Relaxed surfaces of Mg2Pd4AlSn (R-3m)

Miller indices refer to the conventional cell with roughly a = 4.5 Å, c = 21.9 Å. A slab's termination, or an adsorbate's site, needn't be the most stable one. Unless it was free, the lattice is the bulk crystal's, which may come from another functional.

A (01-18) slab (5 Al, 10 Mg, 20 Pd and 5 Sn atoms), relaxed in r2SCAN:
40
Lattice="4.4558 0 0 0 12.6385 0 0 0 23.5325" pbc="T T F"
Sn 2.228 3.289 7.104
Mg 2.228 0.005 7.166
Mg 2.228 6.404 7.198
Pd 0 1.792 7.354
Pd 0 4.86 7.483
Al 2.228 9.422 7.468
Pd 0 10.817 7.469
Pd 0 7.942 7.564
Sn 0 0.086 9.392
Pd 2.228 1.791 9.54
Al 0 6.32 9.544
Pd 2.228 11.053 9.486
Mg 0 3.258 9.564
Pd 2.228 4.821 9.598
Pd 2.228 7.805 9.592
Mg 0 9.467 9.674
Mg 2.228 0.151 11.691
Pd 0 4.725 11.743
Pd 0 7.747 11.733
Pd 0 1.7 11.789
Al 2.228 3.213 11.766
Mg 2.228 6.275 11.842
Sn 2.228 9.532 11.766
Pd 0 11.317 11.8
Pd 2.228 1.604 13.935
Mg 0 9.597 13.858
Pd 2.228 11.259 13.94
Al 0 0.106 13.988
Mg 0 3.167 13.968
Pd 2.228 4.635 13.992
Pd 2.228 8.011 14.047
Sn 0 6.339 14.14
Pd 0 1.565 16.049
Pd 0 11.122 15.969
Pd 0 8.247 16.063
Al 2.228 9.643 16.064
Pd 0 4.633 16.179
Mg 2.228 0.022 16.334
Sn 2.228 3.137 16.428
Mg 2.228 6.421 16.367

A (11-20) slab (5 Al, 10 Mg, 20 Pd and 5 Sn atoms), relaxed in r2SCAN:
40
Lattice="7.7177 0 0 2.5726 7.3377 0 0 0 23.2316" pbc="T T F"
Sn 5.145 3.669 6.946
Mg 2.57 1.826 7.047
Mg 7.72 5.512 7.047
Al 0 0 7.327
Pd 7.63 2.57 7.285
Pd 2.661 4.768 7.285
Pd 5.2 0.876 7.353
Pd 5.09 6.462 7.353
Sn 1.286 3.669 9.318
Al 3.859 0 9.351
Pd 1.299 0.861 9.432
Pd 3.864 2.662 9.358
Pd 6.426 4.676 9.358
Pd 8.992 6.477 9.432
Mg 6.418 1.836 9.465
Mg 3.872 5.502 9.465
Al 0 0 11.616
Pd 5.136 0.801 11.616
Mg 2.619 1.852 11.616
Pd 7.771 2.634 11.616
Sn 5.145 3.669 11.616
Pd 2.519 4.704 11.616
Mg 7.671 5.486 11.616
Pd 5.154 6.536 11.616
Pd 1.299 0.861 13.8
Mg 6.418 1.836 13.767
Mg 3.872 5.502 13.767
Pd 8.992 6.477 13.8
Al 3.859 0 13.881
Pd 3.864 2.662 13.873
Sn 1.286 3.669 13.914
Pd 6.426 4.676 13.873
Al 0 0 15.905
Pd 5.2 0.876 15.879
Pd 7.63 2.57 15.946
Pd 2.661 4.768 15.946
Pd 5.09 6.462 15.879
Mg 2.57 1.826 16.184
Mg 7.72 5.512 16.184
Sn 5.145 3.669 16.286

A (0001) slab (2 Al, 4 Mg, 8 Pd and 2 Sn atoms), relaxed in r2SCAN with the first 6 atoms held:
16
Lattice="4.4558 0 0 -2.2279 3.8589 0 0 0 27.9242" pbc="T T F"
Mg 0 2.573 11.586
Pd 0 0 12.355
Sn 2.228 1.286 13.426
Pd 0 2.573 14.498
Mg 0 0 15.267
Pd 2.228 1.286 16.269
Pd 0 0 7.422
Mg 2.228 1.286 7.861
Pd 0 2.573 8.921
Al 0 0 9.801
Pd 2.228 1.286 10.613
Al 0 2.573 17.122
Pd 0 0 17.932
Mg 2.228 1.286 18.955
Pd 0 2.573 19.66
Sn 0 0 20.768

A (01-15) slab (4 Al, 8 Mg, 16 Pd and 4 Sn atoms), relaxed in r2SCAN with the first 12 atoms held:
32
Lattice="4.4558 0 0 2.2279 9.7573 0 0 0 25.6213" pbc="T T F"
Pd 2.228 0.658 10.908
Mg 2.228 8.813 11.214
Pd 4.456 7.387 11.675
Sn 2.228 5.734 11.936
Pd 4.456 4.08 12.197
Mg 2.228 2.654 12.657
Pd 4.456 1.052 12.964
Al 4.456 9.341 13.387
Pd 2.228 7.872 13.81
Mg 4.456 6.27 14.116
Pd 2.228 4.844 14.577
Sn 4.456 3.19 14.838
Pd 4.456 5.937 7.515
Al 2.228 4.659 7.822
Mg 2.228 1.636 8.188
Pd 4.456 3.201 8.215
Pd 4.456 0.213 8.847
Sn 4.456 8.339 8.822
Pd 2.228 6.804 9.287
Mg 4.456 5.251 9.89
Pd 2.228 3.566 10.179
Al 4.456 2.102 10.503
Pd 2.228 1.541 15.156
Mg 4.456 0.111 15.498
Pd 4.456 8.299 15.848
Al 2.228 6.802 16.293
Pd 4.456 5.326 16.56
Mg 2.228 3.813 17.218
Pd 4.456 2.126 17.281
Sn 2.228 0.676 17.89
Pd 2.228 8.827 17.851
Mg 4.456 7.293 18.305
